Relaxed crystal structures

Hf2VN4 (P4/nmm), relaxed in r2SCAN:
{"group": "P4/nmm", "origin": 2, "cell": {"a": 4.284, "c": 9.035}, "sites": [["Hf", "2a", 0.75, 0.25, 0], ["Hf", "2c", 0.25, 0.25, 0.3021], ["V", "2c", 0.25, 0.25, 0.711], ["N", "2c", 0.25, 0.25, 0.0045], ["N", "2c", 0.25, 0.25, 0.5307], ["N", "4f", 0.75, 0.25, 0.2441]]}

Hf2VN4 (Pnma), relaxed in r2SCAN:
{"group": "Pnma", "cell": {"a": 8.734, "b": 3.03, "c": 11.017}, "sites": [["Hf", "4c", 0.7405, 0.25, 0.6534], ["V", "4c", 0.4418, 0.25, 0.1053], ["Hf", "4c", 0.3884, 0.25, 0.6012], ["N", "4c", 0.2382, 0.25, 0.1984], ["N", "4c", 0.1525, 0.25, 0.4848], ["N", "4c", 0.4941, 0.25, 0.8016], ["N", "4c", 0.4306, 0.25, 0.4086]]}

Hf2VN4 (Pnma), relaxed in r2SCAN:
{"group": "Pnma", "cell": {"a": 9.403, "b": 3.057, "c": 10.598}, "sites": [["Hf", "4c", 0.7508, 0.25, 0.6562], ["Hf", "4c", 0.4097, 0.25, 0.1093], ["V", "4c", 0.4335, 0.25, 0.6102], ["N", "4c", 0.1927, 0.25, 0.1892], ["N", "4c", 0.1308, 0.25, 0.4599], ["N", "4c", 0.5514, 0.25, 0.7662], ["N", "4c", 0.4096, 0.25, 0.4361]]}

Hf2VN4 (P-1), relaxed in r2SCAN:
{"group": "P-1", "cell": {"a": 5.582, "b": 6.143, "c": 5.564, "alpha": 91.77, "beta": 113.61, "gamma": 90.22}, "sites": [["V", "2i", 0.4558, 0.3702, 0.2861], ["Hf", "2i", 0.4798, 0.8832, 0.2347], ["Hf", "2i", -0.0138, 0.6348, 0.2504], ["N", "2i", 0.2921, 0.1499, -0.0022], ["N", "2i", 0.6966, 0.153, 0.4905], ["N", "2i", 0.2459, 0.5968, 0.046], ["N", "2i", 0.7336, 0.6106, 0.4846]]}

Hf2VN4 (P-1), no spin, relaxed in r2SCAN:
{"group": "P-1", "cell": {"a": 5.579, "b": 6.151, "c": 5.551, "alpha": 91.86, "beta": 113.28, "gamma": 89.55}, "sites": [["V", "2i", 0.4742, 0.3763, 0.2995], ["Hf", "2i", 0.4694, 0.8835, 0.2269], ["Hf", "2i", -0.026, 0.6318, 0.2431], ["N", "2i", 0.2879, 0.1461, -0.0109], ["N", "2i", 0.69, 0.1572, 0.4815], ["N", "2i", 0.2445, 0.5981, 0.0434], ["N", "2i", 0.7335, 0.6118, 0.4823]]}

Hf2VN4 (Cmcm), relaxed in r2SCAN:
{"group": "Cmcm", "cell": {"a": 3.005, "b": 17.402, "c": 6.044}, "sites": [["Hf", "4a", 0, 0, 0], ["Hf", "4c", 0, 0.3402, 0.25], ["V", "4c", 0, 0.6517, 0.25], ["N", "4c", 0, 0.4909, 0.25], ["N", "4c", 0, 0.7481, 0.25], ["N", "8f", 0, 0.1258, 0.014]]}

Hf2VN4 (P63/mmc), relaxed in r2SCAN:
{"group": "P6_3/mmc", "cell": {"a": 3.282, "c": 17.415}, "sites": [["Hf", "4f", "1/3", "2/3", 0.0821], ["V", "2d", "2/3", "1/3", 0.25], ["N", "2a", 0, 0, 0], ["N", "4f", "2/3", "1/3", 0.1313], ["N", "2c", "1/3", "2/3", 0.25]]}

Hf2VN4 (R3m), relaxed in r2SCAN:
{"group": "R3m", "cell": {"a": 3.268, "c": 26.418}, "sites": [["Hf", "3a", 0, 0, 0.7222], ["Hf", "3a", 0, 0, 0.2808], ["V", "3a", 0, 0, 0.499], ["N", "3a", 0, 0, 0.0002], ["N", "3a", 0, 0, 0.4205], ["N", "3a", 0, 0, 0.8304], ["N", "3a", 0, 0, 0.5788]]}

Hf2TiN4 (P2/c), relaxed in r2SCAN:
{"group": "P2/c", "cell": {"a": 5.492, "b": 6.227, "c": 5.468, "beta": 111.26}, "sites": [["Hf", "2e", 0, 0.1194, 0.25], ["Hf", "2f", 0.5, 0.367, 0.25], ["Ti", "2e", 0, 0.632, 0.25], ["N", "4g", 0.2076, 0.151, 0.9951], ["N", "4g", 0.2427, 0.391, 0.4815]]}

Hf2TiN4 (P63/mmc), relaxed in r2SCAN:
{"group": "P6_3/mmc", "cell": {"a": 3.336, "c": 17.193}, "sites": [["Hf", "4f", "1/3", "2/3", 0.0828], ["Ti", "2d", "2/3", "1/3", 0.25], ["N", "2a", 0, 0, 0], ["N", "4f", "2/3", "1/3", 0.13], ["N", "2c", "1/3", "2/3", 0.25]]}

Hf2VN4 (P63/mmc), relaxed in r2SCAN+rVV10:
{"group": "P6_3/mmc", "cell": {"a": 3.277, "c": 17.321}, "sites": [["Hf", "4f", "1/3", "2/3", 0.0823], ["V", "2d", "2/3", "1/3", 0.25], ["N", "2a", 0, 0, 0], ["N", "4f", "2/3", "1/3", 0.1315], ["N", "2c", "1/3", "2/3", 0.25]]}

Hf2VN4 (Pnma), relaxed in r2SCAN+rVV10:
{"group": "Pnma", "cell": {"a": 8.703, "b": 3.024, "c": 10.994}, "sites": [["Hf", "4c", 0.7398, 0.25, 0.6538], ["V", "4c", 0.4419, 0.25, 0.1049], ["Hf", "4c", 0.3878, 0.25, 0.6009], ["N", "4c", 0.2388, 0.25, 0.1983], ["N", "4c", 0.1526, 0.25, 0.485], ["N", "4c", 0.4938, 0.25, 0.801], ["N", "4c", 0.4309, 0.25, 0.4083]]}

Hf2VN4 (C2/m), relaxed in r2SCAN:
{"group": "C2/m", "cell": {"a": 13.173, "b": 3.243, "c": 16.506, "beta": 91.92}, "sites": [["Hf", "2a", 0, 0, 0], ["Hf", "2c", 0, 0, 0.5], ["Hf", "4i", 0.0402, 0, 0.1905], ["Hf", "4i", 0.2669, 0, 0.7333], ["Hf", "4i", 0.298, 0, 0.9284], ["V", "4i", 0.306, 0, 0.4537], ["V", "4i", 0.4309, 0, 0.3121], ["N", "4i", 0.0978, 0, 0.744], ["N", "4i", 0.163, 0, 0.9923], ["N", "4i", 0.1646, 0, 0.4921], ["N", "4i", 0.2088, 0, 0.1712], ["N", "4i", 0.2718, 0, 0.3459], ["N", "4i", 0.4277, 0, 0.7312], ["N", "4i", 0.4642, 0, 0.4183], ["N", "4i", 0.4712, 0, 0.9087]]}

Hf2TiN4 (C2/m), relaxed in r2SCAN:
{"group": "C2/m", "cell": {"a": 13.118, "b": 3.264, "c": 17.064, "beta": 92.74}, "sites": [["Hf", "2a", 0, 0, 0], ["Hf", "2c", 0, 0, 0.5], ["Hf", "4i", 0.0438, 0, 0.1839], ["Hf", "4i", 0.2585, 0, 0.7412], ["Hf", "4i", 0.296, 0, 0.9303], ["Ti", "4i", 0.3052, 0, 0.4445], ["Ti", "4i", 0.4425, 0, 0.3089], ["N", "4i", 0.0914, 0, 0.7511], ["N", "4i", 0.1629, 0, 0.993], ["N", "4i", 0.1674, 0, 0.4955], ["N", "4i", 0.2119, 0, 0.1653], ["N", "4i", 0.2782, 0, 0.3343], ["N", "4i", 0.4221, 0, 0.7393], ["N", "4i", 0.463, 0, 0.4201], ["N", "4i", 0.4699, 0, 0.9113]]}

Hf2VN4 (C2/m), relaxed in r2SCAN+rVV10:
{"group": "C2/m", "cell": {"a": 13.144, "b": 3.236, "c": 16.454, "beta": 91.92}, "sites": [["Hf", "2a", 0, 0, 0], ["Hf", "2c", 0, 0, 0.5], ["Hf", "4i", 0.0397, 0, 0.1904], ["Hf", "4i", 0.2675, 0, 0.733], ["Hf", "4i", 0.2978, 0, 0.9281], ["V", "4i", 0.3063, 0, 0.4541], ["V", "4i", 0.4302, 0, 0.3118], ["N", "4i", 0.0986, 0, 0.7445], ["N", "4i", 0.1629, 0, 0.9921], ["N", "4i", 0.1643, 0, 0.4914], ["N", "4i", 0.2086, 0, 0.1712], ["N", "4i", 0.2715, 0, 0.346], ["N", "4i", 0.4283, 0, 0.7308], ["N", "4i", 0.4641, 0, 0.4182], ["N", "4i", 0.4715, 0, 0.9086]]}
